Relaxed structures from a DFT study of GaMe3 adsorbed on bare β-Si3N4(0001)

They can include metastable forms and reference structures, such as a clean host or a free molecule. Learned potentials proposed many of the starting structures, and made any amorphous part.

A slab (C3GaH27N60Si45), relaxed in r2SCAN+rVV10 with the first 60 atoms held:
136
Lattice="13.1581 0 0 -6.5791 11.3953 0 0 0 28" pbc="T T F"
H 10.907 0.976 5
H 6.859 1.361 5
H 1.971 1.461 5
H 4.328 4.775 5
H 0.28 5.159 5
H 8.55 5.26 5
H -2.251 8.573 5
H 6.859 8.957 5
H 1.971 9.058 5
H 4.546 1.866 5.36
H -0.657 2.727 5.36
H 9.268 3.005 5.359
H -2.033 5.664 5.36
H 5.922 6.525 5.36
H 2.689 6.803 5.359
H 4.546 9.463 5.36
H -0.657 10.323 5.36
H -3.89 10.602 5.359
N 8.772 0 6.197
Si 10.487 0.212 6.197
Si 7.731 1.379 6.197
Si 1.52 2.207 6.197
N -0.203 2.392 6.197
N 4.609 2.426 6.197
N 8.752 2.779 6.197
N 2.193 3.798 6.197
Si 3.908 4.011 6.197
Si 1.152 5.177 6.197
Si 8.099 6.006 6.197
N -1.97 6.225 6.197
N 6.376 6.191 6.197
N 2.173 6.577 6.197
N -4.386 7.597 6.197
Si -2.672 7.809 6.197
Si 7.731 8.975 6.197
Si 1.52 9.804 6.197
N -0.203 9.989 6.197
N 4.609 10.023 6.197
N -4.406 10.375 6.197
N 4.386 0 7.649
N 10.985 1.02 7.649
N 1.97 1.372 7.649
N 6.782 1.406 7.649
Si 5.059 1.591 7.649
Si -1.152 2.42 7.649
Si 9.251 3.586 7.649
N -2.193 3.799 7.649
N 4.406 4.818 7.649
N 0.203 5.205 7.649
N 8.549 5.171 7.649
Si -1.52 5.389 7.649
Si 5.427 6.218 7.649
Si 2.672 7.384 7.649
N 4.386 7.597 7.649
N -2.173 8.617 7.649
N 1.97 8.969 7.649
N 6.782 9.003 7.649
Si 5.059 9.188 7.649
Si -1.152 10.017 7.649
Si -3.908 11.183 7.649
N 8.792 0.008 9.102
Si 10.512 0.194 9.073
Si 7.759 1.395 9.062
Si 1.49 2.194 9.073
N -0.234 2.363 9.114
N 4.659 2.415 9.118
N 8.737 2.827 9.118
N 2.19 3.777 9.102
Si 3.907 3.978 9.063
Si 1.152 5.169 9.103
Si 8.071 6.022 9.063
N -1.938 6.237 9.104
N 6.341 6.153 9.118
N 2.147 6.598 9.104
N 8.755 7.611 9.102
Si -2.679 7.813 9.103
Si 7.734 9.008 9.073
Si 1.526 9.809 9.103
N -0.209 9.955 9.104
N 4.649 10.011 9.114
N -4.416 10.417 9.114
N 10.903 1.08 10.53
N 6.825 1.286 10.531
N 2.063 1.413 10.53
N 4.28 4.842 10.531
N 0.208 5.043 10.543
N 8.632 5.268 10.531
N -2.316 8.694 10.543
N 6.771 8.902 10.53
N 2.108 9.054 10.543
Si 5.107 1.583 10.639
Si -1.156 2.445 10.642
Si 9.233 3.632 10.639
Si -1.488 5.41 10.589
Si 5.396 6.18 10.639
Si 2.638 7.402 10.589
Si 5.039 9.172 10.642
Si -1.15 9.979 10.589
Si -3.884 11.174 10.642
N -2.207 3.845 10.674
N 4.352 7.562 10.674
N -2.146 11.383 10.674
Si 10.439 0.032 11.774
Si 7.967 1.498 11.758
Si 1.387 2.339 11.774
Si 3.893 3.747 11.758
Si 7.877 6.151 11.758
Si 7.911 9.024 11.774
N -1.615 6.545 11.904
N 1.719 6.724 11.904
Ga 0 7.597 11.881
N -0.104 9.522 11.904
N -0.196 2.359 12.018
N 4.733 2.416 12.044
N 8.7 2.891 12.044
N 6.304 6.088 12.044
N 4.634 10.047 12.018
N -4.439 10.386 12.018
Si 1.088 5.121 12.081
Si -2.689 7.893 12.081
Si 1.6 9.777 12.081
N 8.764 0.063 12.201
N 2.251 3.773 12.201
N 8.721 7.559 12.201
H -0.79 4.465 13.58
H 3.107 8.478 13.58
H -2.316 9.847 13.58
C 0.148 5.005 13.686
C -2.319 8.765 13.686
C 2.171 9.021 13.686
H -0.068 5.978 14.13
H 1.435 8.348 14.13
H -1.368 8.464 14.131
H 0.779 4.451 14.386
H -3.114 8.496 14.386
H 2.335 9.844 14.386

A slab (C3GaH27N60Si45), relaxed in r2SCAN+rVV10 with the first 60 atoms held:
136
Lattice="13.1581 0 0 -6.5791 11.3953 0 0 0 28" pbc="T T F"
H 10.907 0.976 5
H 6.859 1.361 5
H 1.971 1.461 5
H 4.328 4.775 5
H 0.28 5.159 5
H 8.55 5.26 5
H -2.251 8.573 5
H 6.859 8.957 5
H 1.971 9.058 5
H 4.546 1.866 5.36
H -0.657 2.727 5.36
H 9.268 3.005 5.359
H -2.033 5.664 5.36
H 5.922 6.525 5.36
H 2.689 6.803 5.359
H 4.546 9.463 5.36
H -0.657 10.323 5.36
H -3.89 10.602 5.359
N 8.772 0 6.197
Si 10.487 0.212 6.197
Si 7.731 1.379 6.197
Si 1.52 2.207 6.197
N -0.203 2.392 6.197
N 4.609 2.426 6.197
N 8.752 2.779 6.197
N 2.193 3.798 6.197
Si 3.908 4.011 6.197
Si 1.152 5.177 6.197
Si 8.099 6.006 6.197
N -1.97 6.225 6.197
N 6.376 6.191 6.197
N 2.173 6.577 6.197
N -4.386 7.597 6.197
Si -2.672 7.809 6.197
Si 7.731 8.975 6.197
Si 1.52 9.804 6.197
N -0.203 9.989 6.197
N 4.609 10.023 6.197
N -4.406 10.375 6.197
N 4.386 0 7.649
N 10.985 1.02 7.649
N 1.97 1.372 7.649
N 6.782 1.406 7.649
Si 5.059 1.591 7.649
Si -1.152 2.42 7.649
Si 9.251 3.586 7.649
N -2.193 3.799 7.649
N 4.406 4.818 7.649
N 0.203 5.205 7.649
N 8.549 5.171 7.649
Si -1.52 5.389 7.649
Si 5.427 6.218 7.649
Si 2.672 7.384 7.649
N 4.386 7.597 7.649
N -2.173 8.617 7.649
N 1.97 8.969 7.649
N 6.782 9.003 7.649
Si 5.059 9.188 7.649
Si -1.152 10.017 7.649
Si -3.908 11.183 7.649
Si 10.506 0.179 9.072
Si 7.769 1.396 9.054
Si 1.476 2.215 9.064
N -0.236 2.344 9.113
N 4.631 2.416 9.1
N 8.741 2.814 9.102
N 2.19 3.797 9.114
Si 3.906 4 9.068
Si 1.162 5.212 9.074
Si 8.076 6.016 9.07
N -1.924 6.208 9.106
N 6.345 6.166 9.111
N 2.163 6.621 9.116
N -4.376 7.608 9.117
Si -2.635 7.776 9.128
Si 7.749 8.99 9.075
Si 1.507 9.787 9.131
N -0.222 9.992 9.092
N 4.652 10.004 9.118
N -4.4 10.418 9.118
N 2.201 11.382 9.12
N 10.895 1.018 10.541
N 2.005 1.438 10.542
N 6.826 1.364 10.517
N 0.228 5.087 10.526
N 8.603 5.239 10.523
Si -1.147 9.953 10.545
Si 5.13 1.65 10.579
Si -1.198 2.396 10.628
Si 9.246 3.625 10.624
N 10.957 3.779 10.56
N 4.343 4.795 10.551
Si -1.522 5.369 10.636
Si 5.41 6.206 10.642
N 4.38 7.601 10.598
N -2.188 8.598 10.598
N 1.883 9.004 10.642
N 6.839 8.966 10.561
Si -3.962 11.212 10.622
N 4.387 0.022 10.749
Si 2.653 7.419 10.654
Si 5.093 9.179 10.65
Si 8.007 1.47 11.748
Si 1.294 2.342 11.791
Si 3.852 3.762 11.796
Si 1.337 5.224 11.789
Si 7.935 6.176 11.769
Si -5.145 9.018 11.797
Si 3.84 11.363 11.789
N -0.28 2.357 12.045
N 4.655 2.373 12.033
N 8.743 2.859 12.03
N -1.882 6.168 12.019
N 6.348 6.151 12.026
N 2.248 6.514 12.016
N 4.646 10.003 12.04
N -0.293 10.201 11.999
Si -2.521 7.665 12.123
Si 1.375 9.803 12.145
N -4.344 10.412 12.052
N 8.762 0.026 12.237
N -4.367 7.575 12.228
N 2.181 3.753 12.267
Ga -1.736 11.221 12.765
C 1.792 8.954 13.723
C -2.169 8.441 13.777
H 2.855 8.72 13.777
H 1.232 8.03 13.851
H -1.121 8.661 13.966
H -2.799 9.294 14.034
C 4.432 0.419 14.549
H -2.464 7.635 14.459
H 1.544 9.646 14.534
H 3.355 0.565 14.624
H 4.938 1.368 14.714
H -1.825 11.074 15.278

A slab (C3GaH27N60Si45), relaxed in r2SCAN+rVV10 with the first 60 atoms held:
136
Lattice="13.1581 0 0 -6.5791 11.3953 0 0 0 28" pbc="T T F"
H 10.907 0.976 5
H 6.859 1.361 5
H 1.971 1.461 5
H 4.328 4.775 5
H 0.28 5.159 5
H 8.55 5.26 5
H -2.251 8.573 5
H 6.859 8.957 5
H 1.971 9.058 5
H 4.546 1.866 5.36
H -0.657 2.727 5.36
H 9.268 3.005 5.359
H -2.033 5.664 5.36
H 5.922 6.525 5.36
H 2.689 6.803 5.359
H 4.546 9.463 5.36
H -0.657 10.323 5.36
H -3.89 10.602 5.359
N 8.772 0 6.197
Si 10.487 0.212 6.197
Si 7.731 1.379 6.197
Si 1.52 2.207 6.197
N -0.203 2.392 6.197
N 4.609 2.426 6.197
N 8.752 2.779 6.197
N 2.193 3.798 6.197
Si 3.908 4.011 6.197
Si 1.152 5.177 6.197
Si 8.099 6.006 6.197
N -1.97 6.225 6.197
N 6.376 6.191 6.197
N 2.173 6.577 6.197
N -4.386 7.597 6.197
Si -2.672 7.809 6.197
Si 7.731 8.975 6.197
Si 1.52 9.804 6.197
N -0.203 9.989 6.197
N 4.609 10.023 6.197
N -4.406 10.375 6.197
N 4.386 0 7.649
N 10.985 1.02 7.649
N 1.97 1.372 7.649
N 6.782 1.406 7.649
Si 5.059 1.591 7.649
Si -1.152 2.42 7.649
Si 9.251 3.586 7.649
N -2.193 3.799 7.649
N 4.406 4.818 7.649
N 0.203 5.205 7.649
N 8.549 5.171 7.649
Si -1.52 5.389 7.649
Si 5.427 6.218 7.649
Si 2.672 7.384 7.649
N 4.386 7.597 7.649
N -2.173 8.617 7.649
N 1.97 8.969 7.649
N 6.782 9.003 7.649
Si 5.059 9.188 7.649
Si -1.152 10.017 7.649
Si -3.908 11.183 7.649
Si 10.506 0.179 9.072
Si 7.769 1.396 9.054
Si 1.476 2.215 9.064
N -0.236 2.344 9.113
N 4.631 2.416 9.1
N 8.741 2.814 9.102
N 2.19 3.797 9.114
Si 3.906 4 9.068
Si 1.162 5.212 9.074
Si 8.076 6.016 9.07
N -1.924 6.208 9.106
N 6.345 6.166 9.111
N 2.163 6.621 9.116
N -4.376 7.608 9.117
Si -2.635 7.776 9.128
Si 7.749 8.99 9.075
Si 1.506 9.787 9.131
N -0.222 9.992 9.092
N 4.652 10.004 9.118
N -4.401 10.418 9.118
N 2.201 11.382 9.12
N 10.895 1.018 10.541
N 2.006 1.438 10.542
N 6.825 1.364 10.517
N 0.228 5.087 10.526
N 8.603 5.239 10.523
Si -1.147 9.953 10.544
Si 5.13 1.65 10.579
Si -1.198 2.396 10.628
Si 9.246 3.625 10.624
N 10.957 3.779 10.559
N 4.343 4.795 10.551
Si -1.522 5.369 10.636
Si 5.41 6.206 10.642
N 4.38 7.601 10.598
N -2.188 8.598 10.598
N 1.883 9.003 10.642
N 6.839 8.966 10.561
Si -3.962 11.212 10.622
N 4.387 0.022 10.749
Si 2.653 7.419 10.653
Si 5.093 9.178 10.65
Si 8.007 1.47 11.748
Si 1.294 2.342 11.791
Si 3.852 3.761 11.796
Si 1.337 5.224 11.789
Si 7.935 6.175 11.769
Si -5.145 9.018 11.796
Si 3.84 11.363 11.789
N -0.28 2.358 12.045
N 4.655 2.373 12.033
N 8.743 2.859 12.03
N -1.882 6.168 12.019
N 6.349 6.151 12.026
N 2.249 6.513 12.016
N 4.646 10.003 12.04
N -0.293 10.201 11.999
Si -2.521 7.664 12.123
Si 1.375 9.803 12.145
N -4.345 10.412 12.052
N 8.762 0.026 12.238
N -4.367 7.575 12.228
N 2.182 3.753 12.267
Ga -1.736 11.22 12.765
C 1.791 8.954 13.723
H 1.234 8.028 13.848
C -2.167 8.439 13.777
H 2.855 8.724 13.779
H -1.118 8.657 13.965
H -2.794 9.293 14.036
C 4.419 0.409 14.549
H -2.462 7.633 14.458
H 1.539 9.644 14.535
H 3.337 0.508 14.629
H 4.886 1.379 14.711
H -1.802 11.08 15.278

A slab (C3GaH27N60Si45), relaxed in r2SCAN+rVV10 with the first 60 atoms held:
136
Lattice="13.1581 0 0 -6.5791 11.3953 0 0 0 28" pbc="T T F"
H 10.91 0.98 5
H 6.86 1.36 5
H 1.97 1.46 5
H 4.33 4.78 5
H 0.28 5.16 5
H 8.55 5.26 5
H -2.25 8.57 5
H 6.86 8.96 5
H 1.97 9.06 5
H 4.55 1.87 5.36
H -0.66 2.73 5.36
H 9.27 3 5.36
H -2.03 5.66 5.36
H 5.92 6.52 5.36
H 2.69 6.8 5.36
H 4.55 9.46 5.36
H -0.66 10.32 5.36
H -3.89 10.6 5.36
N 8.77 0 6.2
Si 10.49 0.21 6.2
Si 7.73 1.38 6.2
Si 1.52 2.21 6.2
N -0.2 2.39 6.2
N 4.61 2.43 6.2
N 8.75 2.78 6.2
N 2.19 3.8 6.2
Si 3.91 4.01 6.2
Si 1.15 5.18 6.2
Si 8.1 6.01 6.2
N -1.97 6.22 6.2
N 6.38 6.19 6.2
N 2.17 6.58 6.2
N 8.768 7.6 6.2
Si -2.67 7.81 6.2
Si 7.73 8.98 6.2
Si 1.52 9.8 6.2
N -0.2 9.99 6.2
N 4.61 10.02 6.2
N -4.41 10.38 6.2
N 4.39 0 7.65
N 10.98 1.02 7.65
N 1.97 1.37 7.65
N 6.78 1.41 7.65
Si 5.06 1.59 7.65
Si -1.15 2.42 7.65
Si 9.25 3.59 7.65
N -2.19 3.8 7.65
N 4.41 4.82 7.65
N 0.2 5.2 7.65
N 8.55 5.17 7.65
Si -1.52 5.39 7.65
Si 5.43 6.22 7.65
Si 2.67 7.38 7.65
N 4.39 7.6 7.65
N -2.17 8.62 7.65
N 1.97 8.97 7.65
N 6.78 9 7.65
Si 5.06 9.19 7.65
Si -1.15 10.02 7.65
Si -3.91 11.18 7.65
N 8.767 0 9.119
Si 10.507 0.179 9.073
Si 7.762 1.416 9.061
Si 1.471 2.207 9.119
N -0.236 2.36 9.1
N 4.645 2.411 9.107
N 8.724 2.83 9.108
N 2.204 3.792 9.117
Si 3.912 3.996 9.076
Si 1.162 5.194 9.073
Si 8.077 6.011 9.074
N -1.93 6.215 9.099
N 6.346 6.162 9.119
N 2.177 6.609 9.114
N -4.377 7.606 9.125
Si -2.631 7.78 9.135
Si 7.748 8.979 9.076
Si 1.5 9.808 9.071
N -0.229 9.983 9.109
N 4.664 10.005 9.126
N -4.4 10.397 9.097
N 10.885 1.041 10.514
N 10.944 3.792 10.517
N 0.216 5.108 10.51
N 8.599 5.248 10.533
N 2.021 9.036 10.546
Si -3.981 11.25 10.534
N 1.944 1.421 10.598
N 6.831 1.377 10.551
Si 5.125 1.619 10.574
Si -1.183 2.429 10.616
Si 9.253 3.639 10.623
N 4.372 4.749 10.589
Si -1.525 5.367 10.623
Si 2.682 7.397 10.643
N 4.411 7.588 10.615
N -2.188 8.586 10.617
N 6.882 9.028 10.596
Si -1.135 9.928 10.612
N 4.391 0.003 10.723
Si 5.427 6.178 10.667
Si 5.113 9.177 10.663
Si 10.529 0.028 11.808
Si 8.01 1.494 11.787
Si 3.743 3.722 11.793
Si 1.327 5.246 11.774
Si 7.959 6.199 11.781
Si -5.077 9.046 11.813
Si 1.396 10.008 11.78
N -0.345 2.312 12.021
N 4.497 2.27 12.029
N 8.771 2.869 12.047
N -1.909 6.133 12.018
N 6.375 6.169 12.044
N 2.154 6.604 12.017
N -0.194 10.122 12.003
N -4.229 10.448 12.036
Si 1.269 2.153 12.126
Si -2.484 7.649 12.142
N 4.653 10.005 12.053
N 2.116 3.792 12.237
N 8.83 0.039 12.264
N -4.339 7.598 12.255
Ga 4.054 0.188 12.736
C 1.722 1.473 13.804
C -2.074 8.405 13.781
H -1.025 8.662 13.887
H 1.441 0.437 13.979
H -2.695 9.245 14.083
H 2.723 1.673 14.185
H 1.059 2.096 14.415
C 4.756 0.199 14.54
H -2.297 7.58 14.466
H -0.939 10.964 14.575
H 5.013 1.233 14.768
H -2.564 11.232 15.25
